Relaxed crystal structures

SrPdCl6 (R-3m), relaxed in r2SCAN+rVV10:
{"group": "R-3m", "cell": {"a": 9.48, "c": 7.606}, "sites": [["Sr", "3a", 0, 0, 0], ["Pd", "3b", 0, 0, 0.5], ["Cl", "18h", 0.1136, 0.8864, 0.6817]]}

PdPtCl6 (P-1), relaxed in r2SCAN+rVV10:
{"group": "P-1", "cell": {"a": 6.09, "b": 6.916, "c": 6.963, "alpha": 47.68, "beta": 57.55, "gamma": 56.98}, "sites": [["Pt", "1a", 0, 0, 0], ["Pd", "1h", 0.5, 0.5, 0.5], ["Cl", "2i", 0.4308, 0.7369, 0.0807], ["Cl", "2i", 0.0799, 0.4209, 0.7456], ["Cl", "2i", 0.8133, 0.0454, 0.3641]]}

SrPdCl6 (F-43m), relaxed in r2SCAN+rVV10:
{"group": "F-43m", "cell": {"a": 9.364}, "sites": [["Sr", "4c", 0.25, 0.25, 0.25], ["Pd", "4a", 0, 0, 0], ["Cl", "24f", 0.2463, 0, 0]]}

PdGa2Cl6 (Fm-3m), relaxed in r2SCAN+rVV10:
{"group": "Fm-3m", "cell": {"a": 9.478}, "sites": [["Ga", "8c", 0.25, 0.25, 0.25], ["Pd", "4a", 0, 0, 0], ["Cl", "24e", 0.2441, 0, 0]]}

Pd2ICl3 (P1), relaxed in r2SCAN+rVV10:
{"group": "P1", "cell": {"a": 5.804, "b": 4.093, "c": 6.6, "alpha": 87.03, "beta": 109.5, "gamma": 90.03}, "sites": [["Pd", "1a", 0, 0, 0], ["Pd", "1a", 0.002, 0.5146, 0.5131], ["I", "1a", 0.2829, 0.3086, 0.3153], ["Cl", "1a", 0.7619, 0.8138, 0.2044], ["Cl", "1a", 0.7559, 0.704, 0.708], ["Cl", "1a", 0.2426, 0.1923, 0.8057]]}
